Relaxed structures: In0.4375Ga0.5625As/In0.4375Al0.5625As0.875Sb0.125 on In0.375Al0.625As(001)

Each layer is strained to the substrate's lattice, and an alloy is one quasirandom cell.

Bulk In0.4375Al0.5625As0.875Sb0.125, strained in its (001) plane (9 Al, 14 As, 7 In and 2 Sb atoms), relaxed in r2SCAN+rVV10:
32
Lattice="8.235 0 0 0 8.235 0 0 0 11.9638" pbc="T T T"
In 4.105 0.003 0.654
Al 4.155 4.116 0.749
In 0.032 8.216 0.683
In 8.186 4.132 0.776
As 2.178 4.194 2.194
As 6.041 4.095 2.323
As 2.087 8.159 2.291
Sb 6.169 0.028 2.442
Al 2.201 6.15 3.691
In 2.096 2.089 3.787
Al 6.036 6.045 3.793
Al 6.14 2.199 3.887
Sb 0.018 6.064 5.167
As 8.15 2.187 5.269
As 4.107 6.161 5.295
As 4.205 2.072 5.376
Al 4.145 4.126 6.73
Al 4.163 8.224 6.722
In 8.171 0.06 6.784
Al 8.198 4.052 6.817
As 2.075 4.097 8.031
As 2.174 0.011 8.136
As 6.15 4.114 8.225
As 6.039 0 8.337
In 2.108 2.103 9.679
Al 6.134 2.09 9.688
In 2.098 6.126 9.651
Al 6.142 6.142 9.671
As 8.151 2.08 11.101
As 8.144 6.15 11.074
As 4.214 2.191 11.208
As 4.22 6.047 11.192

A superlattice of the two layers (13 Al, 44 As, 14 Ga, 21 In and 4 Sb atoms), relaxed in r2SCAN:
96
Lattice="8.235 0 0 0 8.235 0 0 0 35.5222" pbc="T T T"
In 8.197 0.034 0.779
Ga 4.114 4.148 0.765
Ga 4.141 8.208 0.767
In 0.001 4.086 0.886
As 2.151 8.163 2.215
As 6.072 0.003 2.31
As 6.04 4.125 2.295
As 2.195 4.186 2.259
In 2.128 2.052 3.743
Ga 6.096 2.079 3.686
Ga 2.113 6.177 3.658
Ga 6.124 6.168 3.675
As 0.001 6.101 4.973
As 8.112 2.155 5.085
As 4.119 6.186 5.113
As 4.239 2.051 5.263
Ga 4.146 4.162 6.537
Ga 8.19 4.164 6.5
In 8.197 8.209 6.529
Ga 4.161 8.191 6.553
As 2.056 4.124 7.838
As 2.166 0.004 7.931
As 6.163 4.232 7.957
As 6.074 8.134 8.051
In 2.13 2.088 9.479
In 6.125 2.085 9.48
In 2.118 6.157 9.479
Ga 6.125 6.164 9.478
As 8.131 6.193 10.844
As 0.01 2.042 10.964
As 4.234 6.159 11.051
As 4.13 2.07 11.17
In 8.188 4.157 12.444
Ga 4.173 4.15 12.495
Ga 4.162 8.196 12.49
In 8.202 8.192 12.506
As 2.147 4.236 13.845
As 2.172 8.115 13.921
As 6.072 0.002 14.043
As 6.097 4.114 14.012
In 2.093 2.095 15.321
Ga 6.127 2.074 15.418
Ga 2.122 6.132 15.365
Ga 6.127 6.16 15.391
As 0.014 6.146 16.67
As 8.164 2.079 16.784
As 4.118 6.069 16.826
As 4.176 2.175 16.885
Al 4.136 4.129 18.347
In 0.056 8.189 18.283
In 4.078 8.231 18.289
In 8.208 4.156 18.379
As 2.182 4.198 19.815
As 6.042 4.113 19.899
As 2.076 8.161 19.93
Sb 6.178 0.016 20.026
Al 2.204 6.15 21.307
In 2.093 2.096 21.401
Al 6.034 6.045 21.389
Al 6.141 2.203 21.454
Sb 0.013 6.058 22.76
As 8.137 2.189 22.855
As 4.112 6.161 22.896
As 4.218 2.073 22.961
Al 4.149 4.122 24.317
Al 4.168 8.228 24.311
In 8.165 0.06 24.363
Al 8.195 4.049 24.402
As 2.073 4.095 25.608
As 2.17 0.011 25.713
As 6.154 4.113 25.805
As 6.042 -0.001 25.921
In 2.093 6.124 27.227
Al 6.147 6.138 27.244
In 2.099 2.101 27.254
Al 6.139 2.092 27.261
As 8.145 2.075 28.682
As 8.139 6.147 28.655
As 4.215 2.199 28.762
As 4.223 6.034 28.752
In 4.11 0.004 30.144
In 0.015 8.213 30.231
Al 4.159 4.109 30.278
In 8.179 4.127 30.32
As 2.185 4.186 31.715
As 2.106 8.153 31.783
As 6.031 4.077 31.869
Sb 6.132 0.032 31.972
Al 2.23 6.155 33.185
In 2.115 2.069 33.288
Al 6.017 6.044 33.312
Al 6.117 2.185 33.447
Sb 0.032 6.124 34.601
As 8.171 2.109 34.744
As 4.101 6.161 34.826
As 4.172 2.075 34.943
